Relaxed structures from a DFT study of gaseous PCl2(NHMe); name: dichloro(methylamino)phosphine

They can include metastable forms and fragments. An ion may have rearranged or come apart. Learned potentials proposed many of the starting structures.

The neutral form of PCl2(NHMe) (1 C, 2 Cl, 4 H, 1 N and 1 P atoms, singlet), relaxed in ωB97X-D3(BJ):
9
pbc="F F F"
P -0.993 -0.789 1.158
Cl -0.913 1.08 2.07
Cl 0.786 -1.509 1.911
C 0.531 0.404 -0.838
N -0.556 -0.464 -0.403
H 0.26 1.461 -0.775
H 0.805 0.16 -1.865
H 1.399 0.229 -0.202
H -1.318 -0.572 -1.056

The cation of PCl2(NHMe) (1 C, 2 Cl, 4 H, 1 N and 1 P atoms, charge +1, doublet), relaxed in ωB97X-D3(BJ):
9
pbc="F F F"
P -0.734 -0.615 1.192
Cl 0.6 -2.048 1.369
Cl -2.554 -1.341 1.08
C 0.862 0.696 -0.63
N -0.456 0.215 -0.175
H 0.977 1.755 -0.399
H 0.92 0.541 -1.708
H 1.649 0.123 -0.145
H -1.265 0.674 -0.584

The anion of PCl2(NHMe) (1 C, 2 Cl, 4 H, 1 N and 1 P atoms, charge -1, doublet), relaxed in ωB97X-D3(BJ):
9
pbc="F F F"
P -1.226 0.803 1.396
Cl -0.264 -3.199 0.07
Cl 0.152 2.394 1.736
C 0.398 0.263 -0.78
N -0.421 -0.15 0.344
H -0.121 1.008 -1.393
H 0.603 -0.625 -1.378
H 1.345 0.697 -0.444
H -0.467 -1.19 0.45

The neutral form of PCl(NHMe) (1 C, 1 Cl, 4 H, 1 N and 1 P atoms, doublet), relaxed in ωB97X-D3(BJ):
8
pbc="F F F"
P -1.168 -0.168 -1.536
Cl -2.501 0.595 -0.135
C 0.549 -0.205 0.646
N 0.304 0.006 -0.775
H -0.039 -1.058 0.989
H 1.605 -0.428 0.807
H 0.269 0.666 1.246
H 0.98 0.592 -1.243

The cation of PCl(NHMe) (1 C, 1 Cl, 4 H, 1 N and 1 P atoms, charge +1, singlet), relaxed in ωB97X-D3(BJ):
8
pbc="F F F"
P -0.882 -0.154 -1.719
Cl -2.493 0.045 -0.62
C 0.428 0.068 0.779
N 0.332 -0.093 -0.683
H 0.933 -0.806 1.191
H 1.01 0.966 0.99
H -0.566 0.16 1.205
H 1.238 -0.187 -1.144

The anion of PCl(NHMe) (1 C, 1 Cl, 4 H, 1 N and 1 P atoms, charge -1, singlet), relaxed in ωB97X-D3(BJ):
8
pbc="F F F"
P -1.48 -0.629 -1.057
Cl -2.534 1.066 0.02
C 0.736 -0.204 0.527
N 0.146 -0.176 -0.8
H 0.476 -1.156 0.997
H 1.832 -0.124 0.47
H 0.359 0.601 1.174
H 0.465 0.623 -1.331
